Relaxed point defects in MgLi2SnSe4 (P212121)

Each is one defect in a periodic cell, named by the atoms that it adds and removes. Nearby atoms may have rearranged, and its site needn't be the most stable one. Unless it was free, the lattice is the bulk crystal's, which may come from another functional.

Se in place of one Li atom (Li15Mg8Se33Sn8, charge +1), relaxed in r2SCAN+rVV10:
64
Lattice="0 8.6524 -6.6792 0 8.6524 6.6792 14.4555 0 0" pbc="T T T"
Se 9.599 8.657 -6.47
Li 4.785 8.825 -6.003
Li 6.157 6.648 -3.952
Sn 13.223 10.849 -3.896
Mg 9.627 8.678 -3.849
Se 1.331 6.451 -3.592
Se 4.746 8.673 -3.498
Se 8.378 10.85 -3.425
Se 8.544 6.478 -3.188
Se 1.191 10.658 -3.237
Se 12.104 8.648 -3.138
Se 11.973 12.844 -3.117
Se 12.065 4.189 -3.048
Mg 2.35 4.284 -2.821
Li 13.404 6.326 -2.842
Mg 2.395 12.863 -2.835
Li 2.395 8.504 -2.665
Sn 5.948 10.7 -2.747
Sn 8.495 6.471 -0.666
Li 1.008 10.684 -0.568
Li 12.053 12.885 -0.601
Li 11.963 4.181 -0.524
Mg 12.128 8.614 -0.525
Li 1.112 1.994 -0.442
Sn 8.454 15.094 -0.407
Se 5.866 2.262 -0.258
Se 2.397 4.36 -0.2
Se 5.942 6.672 -0.155
Se 5.925 10.846 -0.194
Se 2.346 12.966 -0.203
Se 13.234 6.358 -0.145
Se 2.34 8.562 -0.138
Se 13.271 15.048 -0.115
Se 6.008 15.305 0.065
Se 13.157 2.135 0.244
Se 9.557 4.427 0.223
Se 9.609 8.625 0.164
Se 9.7 13.07 0.249
Se 13.112 10.799 0.257
Mg 4.85 13.048 0.413
Li 8.321 10.956 0.47
Sn 1.245 15.178 0.548
Li 8.225 2.271 0.587
Mg 4.839 4.407 0.645
Sn 1.177 6.491 0.578
Li 4.653 8.875 0.572
Se 6.562 7.339 2.342
Li 9.62 4.324 2.746
Mg 9.613 8.653 2.787
Sn 13.252 10.84 2.793
Li 9.775 13.079 2.751
Se 1.262 6.343 3.107
Se 4.839 13.009 3.07
Se 4.902 4.263 3.227
Se 8.483 10.913 3.191
Se 4.88 8.762 3.258
Se 12.095 8.657 3.534
Se 1.215 10.682 3.52
Se 8.713 6.46 3.71
Li 13.34 6.308 3.868
Li 2.252 8.423 3.923
Sn 6.096 10.962 3.897
Mg 12.104 8.625 6.159
Se 2.499 8.506 6.407

Se in place of one Li atom (Li15Mg8Se33Sn8, charge +3), loosely relaxed in r2SCAN+rVV10:
64
Lattice="0 8.6524 -6.6792 0 8.6524 6.6792 14.4555 0 0" pbc="T T T"
Se 9.6 8.681 -6.407
Li 4.726 8.756 -5.913
Sn 13.134 10.877 -3.845
Mg 9.547 8.712 -3.727
Se 1.424 6.524 -3.612
Se 8.322 10.95 -3.637
Se 4.748 8.605 -3.344
Se 1.127 10.611 -3.258
Li 5.964 6.459 -3.16
Se 12.046 8.629 -3.177
Li 13.448 6.361 -2.986
Se 8.408 6.536 -2.983
Mg 2.275 4.27 -2.922
Sn 6 10.714 -2.758
Se 11.938 12.792 -2.815
Mg 2.15 12.858 -2.757
Li 2.322 8.553 -2.478
Li 12.148 4.217 -0.784
Li 4.851 8.458 -0.554
Mg 12.166 8.604 -0.575
Se 5.9 15.332 -0.568
Sn 8.686 6.422 -0.452
Li 1.051 10.638 -0.545
Sn 8.467 15.214 -0.487
Li 1.153 1.99 -0.263
Se 5.93 2.133 -0.265
Se 2.434 4.399 -0.302
Se 13.332 6.377 -0.283
Se 5.891 10.786 -0.232
Li 12.115 12.942 -0.19
Se 2.287 12.969 -0.164
Se 13.319 15.127 -0.1
Se 2.469 8.631 0.112
Se 9.633 8.726 0.128
Se 9.551 13.102 0.089
Se 13.167 10.745 0.249
Se 13.143 2.217 0.298
Li 8.365 2.377 0.338
Se 9.892 4.428 0.3
Mg 4.793 13.009 0.277
Se 6.235 6.474 0.514
Sn 1.292 15.261 0.533
Mg 4.81 4.257 0.552
Sn 1.228 6.506 0.564
Li 8.234 10.999 0.561
Li 9.696 13.262 2.641
Mg 9.736 8.919 2.703
Li 9.716 4.389 2.815
Se 4.963 8.861 2.755
Sn 13.252 10.818 2.772
Se 4.814 12.917 2.962
Se 4.644 4.088 3.117
Se 1.207 6.366 3.093
Se 6.098 6.8 3.271
Se 8.519 11.059 3.276
Se 12.036 12.898 3.391
Se 8.574 6.713 3.518
Se 12.073 8.664 3.609
Li 2.37 8.472 3.665
Se 1.133 10.672 3.678
Li 13.293 6.291 3.888
Sn 6.109 10.921 3.912
Mg 12.148 8.689 6.236
Se 2.597 8.488 6.256

Se in place of one Li atom (Li15Mg8Se33Sn8, charge -1), loosely relaxed in r2SCAN+rVV10:
64
Lattice="0 8.6524 -6.6792 0 8.6524 6.6792 14.4555 0 0" pbc="T T T"
Se 9.607 8.593 -6.483
Li 4.994 8.58 -6.363
Mg 9.601 8.682 -3.883
Sn 13.271 10.806 -3.87
Se 4.742 8.75 -3.802
Se 1.224 6.473 -3.603
Se 8.344 10.841 -3.473
Li 6.108 6.624 -3.369
Se 8.644 6.499 -3.152
Se 1.236 10.629 -3.187
Se 12.043 12.832 -3.172
Se 12.094 4.225 -2.996
Se 12.042 8.702 -3.037
Sn 5.891 10.715 -2.851
Mg 2.375 12.902 -2.884
Mg 2.214 4.289 -2.785
Li 13.324 6.415 -2.812
Li 2.526 8.437 -2.692
Li 12.164 12.845 -0.653
Se 5.914 6.44 -0.595
Sn 8.438 6.4 -0.624
Li 12.062 4.224 -0.461
Li 1.174 10.578 -0.482
Sn 8.626 14.938 -0.523
Li 1.121 1.968 -0.445
Mg 11.991 8.666 -0.388
Se 5.804 10.725 -0.305
Se 2.347 12.998 -0.251
Se 5.822 2.252 -0.236
Se 2.364 4.351 -0.161
Se 2.624 8.493 -0.151
Se 13.278 15.097 -0.247
Se 13.274 6.456 -0.123
Se 9.617 4.357 0.161
Se 13.184 2.094 0.263
Se 9.469 8.599 0.259
Se 13.234 10.768 0.271
Se 9.868 12.934 0.27
Li 8.22 11.022 0.41
Mg 4.864 12.977 0.398
Se 6.294 15.076 0.393
Li 8.224 2.247 0.521
Sn 1.223 15.186 0.524
Mg 4.875 4.459 0.636
Sn 1.246 6.564 0.569
Li 5.185 8.454 0.676
Li 9.71 4.185 2.645
Li 9.829 13.135 2.747
Mg 8.926 8.699 2.85
Sn 13.173 10.824 2.822
Se 4.595 9.217 2.986
Se 4.624 13.124 3.022
Se 1.231 6.412 3.107
Se 8.29 11.15 3.115
Se 4.901 4.348 3.22
Se 6.551 7.701 3.25
Se 11.818 8.756 3.457
Se 1.141 10.653 3.545
Se 9.04 6.277 3.679
Li 13.223 6.455 3.687
Sn 5.925 11.14 3.923
Li 2.373 8.451 3.982
Mg 12.045 8.661 6.051
Se 2.52 8.51 6.464

Se in place of one Li atom (Li15Mg8Se33Sn8, charge +2, atomic moments summing to 0.7 μB), loosely relaxed in r2SCAN+rVV10:
64
Lattice="0 8.6524 -6.6792 0 8.6524 6.6792 14.4555 0 0" pbc="T T T"
Se 9.632 8.624 -6.467
Li 4.789 8.759 -5.934
Sn 13.155 10.872 -3.855
Mg 9.581 8.604 -3.815
Se 8.33 10.813 -3.673
Se 1.35 6.502 -3.595
Se 4.756 12.731 -3.504
Se 4.745 8.549 -3.36
Se 1.152 10.641 -3.289
Se 12.026 4.247 -3.247
Se 12.067 8.634 -3.16
Li 6.003 6.468 -3.028
Se 8.444 6.485 -2.957
Mg 2.37 4.319 -2.917
Li 13.406 6.348 -2.918
Se 11.958 12.807 -2.873
Sn 6.01 10.647 -2.763
Mg 2.256 12.861 -2.809
Li 2.311 8.547 -2.554
Li 12.099 4.21 -0.735
Li 4.795 8.502 -0.579
Mg 12.182 8.626 -0.552
Li 1.042 10.699 -0.607
Sn 8.519 15.154 -0.645
Se 5.941 15.422 -0.618
Sn 8.638 6.439 -0.415
Li 1.166 2.067 -0.283
Se 5.869 2.228 -0.291
Se 2.492 4.446 -0.289
Li 11.989 12.925 -0.254
Se 13.298 6.373 -0.207
Se 5.897 10.785 -0.229
Se 2.331 13.001 -0.199
Se 13.3 15.095 -0.123
Se 2.404 8.659 0.007
Mg 4.869 13.085 0.145
Se 9.681 8.693 0.191
Se 13.175 10.793 0.241
Se 13.155 2.205 0.285
Li 8.326 2.286 0.292
Se 9.805 4.38 0.256
Se 9.489 13.09 0.271
Sn 1.232 6.533 0.545
Se 6.2 6.627 0.501
Sn 1.263 15.241 0.548
Mg 4.875 4.374 0.633
Li 8.251 10.91 0.573
Li 9.723 4.231 2.777
Mg 9.747 8.717 2.786
Se 4.661 9.03 2.85
Sn 13.283 10.864 2.768
Li 9.626 13.119 2.802
Se 4.867 13.014 2.882
Se 1.259 6.368 3.08
Se 5.943 7.129 3.271
Se 8.484 10.886 3.291
Se 8.782 6.462 3.487
Se 12.158 8.692 3.582
Se 1.186 10.738 3.643
Li 13.333 6.291 3.864
Li 2.254 8.476 3.884
Sn 6.059 10.976 3.876
Mg 12.163 8.679 6.201
Se 2.552 8.532 6.379

Se in place of one Mg atom (Li16Mg7Se33Sn8, charge +2), loosely relaxed in r2SCAN+rVV10:
64
Lattice="0 8.6524 -6.6792 0 8.6524 6.6792 14.4555 0 0" pbc="T T T"
Se 9.563 8.627 -6.452
Li 4.794 8.735 -6.058
Se 1.414 10.88 -3.977
Sn 13.182 10.968 -3.996
Li 6.248 6.631 -3.941
Mg 9.607 8.753 -3.838
Se 4.804 8.678 -3.535
Se 8.373 10.997 -3.488
Se 1.262 6.546 -3.445
Se 11.985 4.238 -3.172
Mg 2.328 4.251 -3.166
Se 8.595 6.556 -3.094
Se 12.158 8.768 -3.15
Se 12.094 12.956 -3.057
Se 2.386 12.769 -2.858
Li 13.309 6.364 -2.836
Sn 5.989 10.698 -2.765
Li 2.524 8.568 -2.635
Li 11.981 4.231 -0.686
Li 1.033 2.007 -0.567
Sn 8.51 6.447 -0.557
Sn 8.473 15.071 -0.56
Se 2.314 4.327 -0.488
Mg 12.116 8.708 -0.524
Li 12.046 12.851 -0.511
Se 5.878 2.163 -0.229
Se 5.796 10.866 -0.25
Mg 4.843 4.446 -0.094
Se 2.399 8.569 -0.141
Se 13.248 15.071 -0.109
Se 13.167 6.404 -0.004
Se 6.006 15.239 0.01
Se 13.1 2.166 0.159
Se 9.705 4.431 0.236
Se 9.614 8.663 0.178
Se 13.297 10.8 0.226
Se 2.34 12.995 0.221
Se 9.639 13.023 0.194
Sn 1.187 6.459 0.282
Li 8.289 2.328 0.445
Se 6.146 6.537 0.373
Li 4.848 8.68 0.531
Li 8.23 10.937 0.503
Mg 4.903 13.058 0.652
Sn 1.164 15.25 0.701
Li 1.298 10.635 0.783
Li 9.696 4.503 2.746
Li 9.614 13.087 2.704
Se 4.678 4.184 2.842
Mg 9.571 8.632 2.8
Sn 13.131 10.839 2.763
Se 1.476 6.223 2.971
Se 4.69 8.83 3.009
Li 5.999 6.692 3.144
Se 8.43 10.885 3.2
Se 4.939 12.976 3.282
Se 1.146 10.603 3.41
Se 12.074 8.625 3.533
Se 8.455 6.504 3.582
Li 13.472 6.379 3.934
Sn 6.037 10.7 3.916
Li 2.492 8.467 4.082
Mg 12.028 8.625 6.162
Se 2.406 8.582 6.561

Se in place of one Mg atom (Li16Mg7Se33Sn8, charge -2), loosely relaxed in r2SCAN+rVV10:
64
Lattice="0 8.6524 -6.6792 0 8.6524 6.6792 14.4555 0 0" pbc="T T T"
Se 9.577 8.581 -6.443
Li 4.774 8.834 -6.023
Li 6.16 6.545 -3.976
Mg 9.761 8.375 -3.853
Sn 13.238 10.83 -3.884
Se 1.258 6.693 -3.533
Se 4.77 8.581 -3.49
Se 1.187 11.092 -3.396
Se 11.982 4.243 -3.144
Se 12.206 8.544 -3.126
Se 8.705 10.528 -3.142
Se 11.875 12.767 -3.083
Se 8.479 6.355 -3.04
Li 2.306 8.876 -2.822
Sn 6.208 10.427 -2.663
Li 13.428 6.266 -2.635
Li 0.991 10.987 -0.813
Li 11.948 4.193 -0.591
Se 2.334 4.569 -0.616
Li 11.949 12.883 -0.555
Sn 8.435 15.061 -0.561
Sn 8.364 6.337 -0.479
Mg 12.064 8.6 -0.525
Se 2.259 8.778 -0.266
Se 13.299 15.047 -0.314
Li 1.142 2.232 -0.151
Se 5.82 2.323 -0.23
Se 5.861 10.771 -0.17
Se 13.177 6.383 0.003
Se 5.976 15.254 -0.001
Se 13.078 2.107 0.243
Se 9.575 8.536 0.212
Se 13.097 10.799 0.214
Se 9.596 4.324 0.315
Se 9.583 13.029 0.273
Se 6.026 6.601 0.352
Se 2.23 12.974 0.373
Mg 4.804 13.003 0.415
Sn 1.225 6.622 0.469
Li 4.616 8.738 0.599
Li 8.244 10.857 0.574
Sn 1.184 15.309 0.61
Mg 4.57 4.452 0.662
Li 8.134 2.295 0.85
Mg 9.593 8.63 2.815
Sn 13.203 10.865 2.758
Li 9.603 12.96 2.807
Se 6.066 3.993 2.883
Li 9.471 4.265 2.863
Se 1.37 6.428 2.977
Se 3.737 5.076 3.068
Li 5.915 6.64 3.144
Se 4.672 8.802 3.129
Se 4.925 12.96 3.057
Mg 2.305 13.002 3.198
Se 8.38 10.814 3.252
Se 12.074 8.662 3.499
Se 8.52 6.507 3.6
Li 13.413 6.147 3.654
Se 1.059 10.793 3.693
Li 2.274 8.585 3.84
Sn 5.929 10.764 3.928
Mg 12.071 8.604 6.115
Se 2.446 8.59 6.393

Se in place of one Mg atom (Li16Mg7Se33Sn8, charge +1, atomic moments summing to 0.6 μB), relaxed in r2SCAN+rVV10:
64
Lattice="0 8.6524 -6.6792 0 8.6524 6.6792 14.4555 0 0" pbc="T T T"
Se 9.614 8.67 -6.483
Li 4.787 8.794 -5.974
Li 6.161 6.748 -3.941
Mg 9.548 8.727 -3.866
Sn 13.056 10.885 -3.916
Se 1.263 6.626 -3.456
Se 4.734 8.798 -3.461
Se 8.4 10.987 -3.502
Se 5.009 4.391 -3.362
Se 12.045 8.642 -3.163
Se 12.007 4.18 -3.117
Se 8.507 6.552 -3.137
Se 2.412 12.822 -3.098
Se 11.848 12.879 -3.106
Li 13.342 6.3 -2.795
Sn 5.98 10.856 -2.847
Li 2.336 8.779 -2.736
Se 0.824 10.919 -2.607
Li 1.194 1.952 -0.554
Li 12.068 4.126 -0.613
Sn 8.517 6.462 -0.602
Li 12.039 12.803 -0.561
Se 2.377 4.305 -0.549
Mg 12.127 8.624 -0.541
Sn 8.495 15.108 -0.54
Se 5.923 2.134 -0.285
Se 5.879 10.973 -0.316
Se 2.404 8.53 -0.187
Se 13.329 14.99 -0.198
Mg 4.904 4.434 -0.053
Se 13.208 6.344 -0.052
Se 6.022 15.31 0.019
Se 9.709 4.415 0.123
Se 9.651 8.641 0.181
Se 13.275 2.089 0.252
Sn 1.24 6.4 0.261
Se 6.194 6.581 0.35
Li 4.896 8.733 0.262
Se 13.263 10.741 0.253
Se 9.689 13.113 0.289
Li 8.302 10.974 0.415
Li 8.299 2.341 0.473
Se 2.381 12.932 0.476
Mg 4.938 13.107 0.673
Sn 1.218 15.209 0.69
Li 1.298 10.561 0.82
Li 9.565 4.528 2.617
Se 4.881 4.329 2.726
Mg 9.581 8.627 2.806
Se 4.67 8.934 2.84
Sn 13.127 10.776 2.795
Li 9.624 13.092 2.813
Se 1.403 6.225 2.928
Se 8.429 10.877 3.115
Li 5.981 6.791 3.183
Mg 2.356 12.933 3.297
Se 1.13 10.589 3.443
Se 8.435 6.524 3.6
Se 12.066 8.575 3.579
Li 13.387 6.224 3.827
Sn 6.039 10.723 3.862
Li 2.505 8.417 3.952
Mg 12.118 8.572 6.22
Se 2.511 8.459 6.432

Se in place of one Mg atom (Li16Mg7Se33Sn8, charge -1, atomic moments summing to 0.6 μB), loosely relaxed in r2SCAN+rVV10:
64
Lattice="0 8.6524 -6.6792 0 8.6524 6.6792 14.4555 0 0" pbc="T T T"
Se 9.573 8.595 -6.437
Li 4.763 8.825 -5.972
Li 6.151 6.582 -3.946
Sn 13.234 10.818 -3.882
Mg 9.727 8.461 -3.834
Se 1.27 6.692 -3.534
Se 4.8 8.66 -3.44
Se 1.171 11.036 -3.28
Se 8.671 10.666 -3.203
Se 12.014 4.223 -3.103
Se 12.177 8.548 -3.118
Se 11.918 12.78 -3.076
Se 8.475 6.413 -3.037
Li 2.339 8.845 -2.774
Li 13.429 6.27 -2.633
Sn 6.223 10.51 -2.604
Se 2.268 4.555 -0.677
Li 0.965 10.99 -0.697
Li 11.949 4.193 -0.564
Sn 8.334 6.362 -0.49
Mg 12.023 8.605 -0.517
Li 11.953 12.897 -0.545
Sn 8.426 15.066 -0.52
Li 1.076 2.182 -0.424
Se 13.31 15.05 -0.29
Se 5.824 2.262 -0.215
Se 2.242 8.782 -0.228
Se 5.905 10.801 -0.112
Se 13.147 6.393 0.036
Se 5.969 15.266 0.036
Se 13.084 2.109 0.247
Se 5.933 6.589 0.24
Se 9.525 8.553 0.23
Se 13.049 10.797 0.226
Se 9.564 4.344 0.278
Se 2.269 13.009 0.347
Se 9.605 13.06 0.321
Sn 1.197 6.616 0.404
Mg 4.553 4.394 0.498
Mg 4.836 13.019 0.511
Li 4.617 8.771 0.562
Li 8.28 10.905 0.649
Sn 1.196 15.333 0.616
Li 8.177 2.257 0.751
Li 9.582 4.323 2.799
Mg 9.617 8.639 2.839
Sn 13.199 10.843 2.762
Se 3.366 4.567 2.95
Se 1.414 6.378 2.946
Li 6.211 6.755 2.898
Li 9.627 13.004 2.856
Se 5.829 4.122 2.96
Se 4.723 8.753 3.105
Se 4.93 12.944 3.135
Mg 2.29 12.986 3.153
Se 8.415 10.827 3.322
Se 12.095 8.64 3.517
Se 8.605 6.48 3.626
Se 1.11 10.719 3.558
Li 13.444 6.145 3.729
Li 2.36 8.525 3.876
Sn 5.957 10.734 3.939
Mg 12.068 8.599 6.134
Se 2.46 8.619 6.408

Se in place of one Sn atom (Li16Mg8Se33Sn7, charge +2), loosely relaxed in r2SCAN+rVV10:
64
Lattice="0 8.6524 -6.6792 0 8.6524 6.6792 14.4555 0 0" pbc="T T T"
Se 9.615 8.542 -6.408
Li 4.787 8.674 -6.089
Li 6.274 6.676 -3.939
Se 8.032 10.977 -3.914
Mg 9.501 8.75 -3.784
Sn 13.148 10.923 -3.847
Se 1.438 6.578 -3.608
Se 4.862 8.942 -3.418
Se 4.889 4.556 -3.327
Se 11.971 4.294 -3.054
Se 11.967 8.773 -3.061
Se 1.086 10.703 -3.081
Se 12.017 13.005 -3.123
Li 13.404 6.441 -2.963
Se 8.579 6.521 -3.027
Mg 2.317 4.363 -2.769
Se 6.054 10.862 -2.696
Mg 2.327 12.846 -2.703
Li 2.309 8.643 -2.6
Li 4.836 8.279 -0.882
Li 8.63 2.23 -0.55
Li 11.969 12.889 -0.597
Li 1.063 1.992 -0.516
Li 12.071 4.233 -0.504
Sn 8.524 6.345 -0.48
Sn 8.394 15.064 -0.537
Mg 12.076 8.626 -0.433
Li 1.012 10.636 -0.375
Se 6.031 2.033 -0.255
Se 2.395 4.278 -0.165
Se 13.335 6.411 -0.226
Se 2.489 8.534 -0.074
Se 2.392 12.95 -0.104
Se 9.489 12.908 0.04
Se 13.327 15.023 -0.048
Se 5.95 15.111 0.135
Se 6.077 6.442 0.211
Se 13.149 2.124 0.296
Se 9.56 8.593 0.282
Se 13.063 10.822 0.291
Se 9.717 4.352 0.38
Mg 4.901 4.198 0.458
Se 5.646 10.375 0.528
Sn 1.318 15.22 0.527
Sn 1.257 6.472 0.569
Li 8.206 10.821 0.785
Mg 4.804 12.881 0.772
Se 4.872 9.325 2.532
Li 9.746 13.193 2.545
Li 6.082 6.871 2.724
Sn 13.161 10.936 2.819
Mg 9.675 8.663 2.901
Li 9.576 4.473 2.992
Se 4.851 4.121 3.135
Se 1.448 6.392 3.114
Se 8.601 11.007 3.427
Se 1.147 10.817 3.459
Se 8.388 6.611 3.611
Se 12.143 8.687 3.615
Li 2.255 8.628 3.729
Li 13.499 6.365 3.947
Sn 6.123 11.049 3.942
Mg 12.136 8.587 6.244
Se 2.53 8.543 6.274

Se in place of one Sn atom (Li16Mg8Se33Sn7, charge +1, atomic moments summing to 0.6 μB), relaxed in r2SCAN+rVV10:
64
Lattice="0 8.6524 -6.6792 0 8.6524 6.6792 14.4555 0 0" pbc="T T T"
Se 9.621 8.537 -6.405
Li 4.792 8.681 -6.009
Li 6.305 6.635 -3.927
Mg 9.565 8.688 -3.774
Sn 13.195 10.923 -3.847
Se 8.163 10.854 -3.697
Se 1.393 6.606 -3.614
Se 4.871 4.532 -3.401
Se 4.893 8.759 -3.378
Se 11.988 4.264 -3.078
Se 12.044 8.744 -3.082
Se 1.157 10.791 -3.134
Se 11.958 12.93 -3.087
Li 13.395 6.413 -2.961
Se 8.626 6.47 -3.042
Mg 2.323 4.402 -2.785
Mg 2.36 13.01 -2.764
Se 6.055 10.743 -2.709
Li 2.355 8.673 -2.648
Li 4.809 8.239 -0.882
Li 11.981 12.874 -0.555
Li 1.113 2.003 -0.497
Li 8.557 2.233 -0.471
Li 12.041 4.207 -0.53
Sn 8.531 6.351 -0.496
Mg 12.084 8.622 -0.456
Sn 8.418 15.052 -0.547
Li 1.052 10.676 -0.441
Se 5.961 2.103 -0.202
Se 2.398 4.332 -0.185
Se 13.294 6.39 -0.246
Se 2.454 8.543 -0.091
Se 2.377 12.978 -0.133
Se 13.313 15.042 -0.06
Se 9.516 12.911 0.087
Se 5.987 15.12 0.147
Se 6.11 6.461 0.197
Se 13.18 2.133 0.29
Se 9.579 8.603 0.264
Se 13.113 10.801 0.276
Se 9.709 4.352 0.376
Se 5.628 10.348 0.43
Sn 1.313 15.235 0.515
Sn 1.212 6.491 0.576
Mg 4.863 4.269 0.666
Li 8.165 10.82 0.724
Mg 4.824 12.86 0.677
Se 4.902 9.281 2.529
Li 9.735 13.121 2.584
Li 6.067 6.78 2.763
Sn 13.203 10.915 2.809
Li 9.531 4.426 2.94
Mg 9.637 8.684 2.886
Se 1.243 6.489 3.118
Se 4.799 4.498 3.221
Se 1.174 10.82 3.492
Se 8.548 10.99 3.457
Se 8.43 6.592 3.6
Li 2.384 8.63 3.628
Se 12.105 8.713 3.615
Li 13.349 6.359 3.927
Sn 6.061 11.033 3.974
Se 2.556 8.531 6.248
Mg 12.127 8.611 6.242

Li in place of one Se atom (Li17Mg8Se31Sn8, charge +1), loosely relaxed in r2SCAN+rVV10:
64
Lattice="0 8.6524 -6.6792 0 8.6524 6.6792 14.4555 0 0" pbc="T T T"
Se 2.487 8.662 -6.502
Se 9.601 8.614 -6.422
Li 6.7 5.405 -4.094
Li 2.382 8.819 -3.906
Sn 13.163 10.942 -3.864
Mg 9.582 8.758 -3.806
Se 1.335 6.532 -3.514
Se 8.276 10.902 -3.4
Se 12.093 4.371 -3.114
Se 12.08 8.726 -3.09
Sn 5.683 10.418 -3.129
Se 1.12 10.821 -3.098
Se 8.51 6.601 -3.004
Se 11.937 12.925 -3.042
Mg 2.333 13.063 -2.87
Mg 2.282 4.311 -2.77
Li 13.423 6.471 -2.702
Li 4.997 8.168 -1.286
Li 8.399 10.947 -0.751
Li 12.082 4.3 -0.589
Sn 8.533 6.451 -0.471
Mg 12.125 8.708 -0.465
Li 1.166 10.701 -0.459
Li 12.074 12.941 -0.477
Sn 8.55 15.051 -0.54
Li 1.057 2.09 -0.42
Se 2.639 8.567 -0.404
Se 5.869 10.556 -0.414
Se 13.388 15.121 -0.395
Se 2.405 4.392 -0.167
Se 2.397 13.064 -0.239
Se 5.873 2.145 -0.077
Se 13.337 6.493 0.002
Se 9.708 4.399 0.24
Se 9.621 8.678 0.228
Mg 4.917 12.792 0.25
Se 13.124 2.19 0.277
Se 6.102 6.6 0.298
Se 13.235 10.845 0.298
Se 9.67 13 0.283
Se 6.155 15.065 0.344
Sn 1.357 6.635 0.545
Li 8.3 2.306 0.609
Mg 4.865 4.369 0.648
Sn 1.21 15.175 0.621
Li 4.501 9.137 1.208
Li 9.596 4.396 2.767
Sn 13.2 10.927 2.838
Mg 9.479 8.847 2.851
Li 9.717 13.122 2.876
Li 6.184 6.511 2.963
Se 8.181 11.039 3.013
Se 4.671 12.681 3.002
Se 1.311 6.61 3.086
Se 4.844 4.279 3.226
Li 13.241 6.448 3.263
Se 8.592 6.574 3.607
Se 4.781 8.547 3.587
Se 11.961 8.808 3.59
Se 1.155 10.711 3.58
Sn 5.953 10.731 4.065
Li 2.33 8.592 4.248
Li 4.889 8.402 6.183
Mg 12.093 8.658 6.214

Li in place of one Se atom (Li17Mg8Se31Sn8, charge -1), relaxed in r2SCAN+rVV10:
64
Lattice="0 8.6524 -6.6792 0 8.6524 6.6792 14.4555 0 0" pbc="T T T"
Se 2.577 8.626 -6.557
Se 9.757 8.574 -6.474
Li 6.35 7.157 -4.039
Sn 13.27 10.89 -3.872
Li 2.554 8.699 -3.804
Mg 9.544 8.744 -3.847
Se 7.927 10.65 -3.773
Se 0.98 6.678 -3.565
Se 4.591 5.501 -3.486
Se 4.859 12.849 -3.426
Se 11.907 12.837 -3.167
Se 8.615 6.483 -3.095
Se 12.026 8.776 -3.057
Se 1.24 10.852 -3.127
Se 12.018 4.215 -3.024
Mg 2.318 4.616 -2.889
Li 13.154 6.429 -2.768
Mg 2.422 13.139 -2.8
Sn 5.556 10.355 -2.679
Li 4.192 6.647 -1.325
Sn 8.522 6.389 -0.56
Li 12.055 12.819 -0.619
Sn 8.679 15.002 -0.56
Se 5.679 2.183 -0.478
Li 12.051 4.205 -0.464
Li 1.294 10.728 -0.489
Li 1.294 2.17 -0.448
Se 2.642 8.525 -0.425
Mg 12.101 8.721 -0.43
Li 8.185 2.145 -0.29
Se 13.32 15.044 -0.328
Se 2.505 4.574 -0.222
Se 2.484 13.12 -0.162
Se 13.288 6.478 -0.074
Se 5.854 10.953 -0.084
Se 9.622 4.313 0.239
Se 9.61 8.603 0.248
Se 6.291 15.3 0.175
Se 13.316 2.131 0.258
Se 6.149 6.574 0.343
Se 13.34 10.83 0.269
Se 9.748 12.943 0.323
Sn 1.273 6.684 0.591
Sn 1.204 15.212 0.59
Mg 5 4.241 0.7
Li 8.212 10.913 0.759
Mg 4.945 13.184 0.825
Li 4.796 8.865 0.942
Li 9.436 4.033 2.801
Sn 13.334 10.944 2.819
Mg 9.623 8.662 2.876
Li 9.607 12.876 2.879
Li 6.284 6.402 3.06
Se 1.216 6.601 3.134
Se 4.786 8.331 3.353
Se 8.384 10.748 3.414
Se 12.175 8.741 3.5
Se 1.328 10.879 3.531
Sn 5.655 10.892 3.497
Se 8.79 6.364 3.585
Li 13.261 6.33 3.652
Li 2.456 8.599 4.09
Li 4.977 8.48 5.807
Mg 12.198 8.661 6.113

Li in place of one Sn atom (Li17Mg8Se32Sn7, charge -3), relaxed in r2SCAN+rVV10:
64
Lattice="0 8.6524 -6.6792 0 8.6524 6.6792 14.4555 0 0" pbc="T T T"
Se 9.587 8.601 -6.522
Li 4.719 8.774 -5.904
Mg 9.561 8.829 -3.861
Sn 13.312 10.891 -3.871
Li 6.165 6.772 -3.777
Se 1.169 6.44 -3.6
Se 4.774 8.7 -3.518
Se 8.389 10.897 -3.457
Se 1.293 10.723 -3.268
Se 12.114 8.71 -3.151
Se 12.057 12.906 -3.151
Se 11.974 4.195 -3.108
Se 8.658 6.54 -3.131
Mg 2.531 13.007 -2.881
Mg 2.401 4.37 -2.831
Li 13.279 6.358 -2.833
Li 2.545 8.414 -2.814
Li 5.966 10.728 -2.776
Li 11.993 4.206 -0.561
Sn 8.476 6.442 -0.6
Li 1.196 10.685 -0.587
Li 12.015 12.847 -0.631
Sn 8.466 15.038 -0.597
Li 1.111 2.052 -0.481
Mg 12.07 8.658 -0.538
Se 5.809 2.177 -0.273
Se 5.812 10.862 -0.257
Se 2.368 4.384 -0.217
Se 13.23 6.41 -0.155
Se 2.472 8.516 -0.246
Se 2.392 13.047 -0.218
Se 13.217 15.062 -0.136
Se 6.073 6.584 0.079
Se 13.174 2.143 0.249
Se 9.632 4.393 0.19
Se 9.611 8.639 0.216
Se 13.234 10.793 0.218
Se 9.685 13.023 0.216
Se 6.115 15.272 0.219
Li 8.126 10.966 0.411
Mg 4.961 12.986 0.493
Sn 1.212 15.189 0.533
Sn 1.212 6.557 0.558
Li 4.882 8.828 0.605
Li 8.14 2.306 0.745
Mg 4.882 4.36 0.66
Li 9.652 4.232 2.748
Li 9.603 13.047 2.722
Li 6.158 6.52 2.79
Mg 9.543 8.686 2.83
Sn 13.258 10.886 2.769
Se 4.903 4.388 3.146
Se 1.214 6.451 3.1
Se 4.806 8.665 3.15
Se 8.369 10.898 3.209
Se 4.862 13.014 3.152
Se 8.622 6.451 3.537
Se 12.075 8.719 3.534
Se 1.212 10.752 3.492
Li 13.334 6.38 3.883
Li 2.435 8.499 3.872
Sn 5.918 10.769 3.863
Mg 12.055 8.653 6.173
Se 2.411 8.541 6.395
